Relaxed point defects in Pm4Si3 (I-43d)

Each is one defect in a periodic cell, named by the atoms that it adds and removes. Nearby atoms may have rearranged, and its site needn't be the most stable one. Unless it was free, the lattice is the bulk crystal's, which may come from another functional.

One Pm vacancy (Pm31Si24), relaxed in r2SCAN:
55
Lattice="-9.0531 -9.0531 0 -9.0531 0 9.0531 18.1061 18.1061 -18.1061" pbc="T T T"
Pm 15.249 16.429 -16.443
Pm 11.907 11.907 -15.252
Si 9.031 11.442 -14.577
Si 6.813 7.952 -13.596
Si 11.33 14.725 -13.572
Pm 5.125 5.125 -12.981
Pm 3.939 8.489 -12.934
Pm 7.37 10.74 -11.915
Pm 10.721 11.905 -11.916
Si 7.927 13.607 -11.309
Pm 7.374 7.374 -10.732
Pm 10.716 15.249 -10.73
Si 4.51 6.813 -10.154
Pm 5.189 12.98 -9.648
Pm 3.618 9.641 -9.511
Si 2.283 3.38 -9.062
Si 6.706 10.144 -9.068
Pm 0.538 0.538 -8.515
Pm -0.573 3.92 -8.462
Si 0.009 6.761 -7.959
Pm 2.871 6.195 -7.379
Pm 6.191 7.37 -7.366
Si 5.672 13.587 -6.776
Si 3.529 9.031 -6.664
Pm 2.849 2.849 -6.204
Pm 6.19 10.721 -6.201
Si -0.009 2.283 -5.673
Pm 0.588 8.595 -5.435
Pm -0.564 5.172 -5.115
Si -2.256 -1.127 -4.499
Si 2.288 5.647 -4.538
Pm -3.913 -3.913 -3.913
Pm -5.126 -0.595 -3.864
Si -4.519 2.277 -3.381
Pm -1.677 1.663 -2.857
Pm 1.674 2.871 -2.858
Si 1.091 9.038 -2.347
Si -1.101 4.51 -2.241
Pm -7.366 -2.862 -1.683
Pm -1.595 -1.595 -1.595
Si -4.499 -2.256 -1.127
Pm -5.133 0.591 -0.573
Pm -3.881 3.939 -0.564
Si -6.664 -5.524 -0.022
Si -2.292 1.094 0.009
Pm -9.511 -5.435 0.588
Si -9.068 -2.347 1.091
Pm -6.201 -2.863 1.668
Si -5.673 -0.009 2.283
Si -3.406 4.515 2.288
Pm -11.911 -7.379 2.871
Pm -9.648 -3.864 3.927
Pm -8.462 -0.573 3.92
Si -13.591 -6.765 5.647
Si -7.959 0.009 6.761
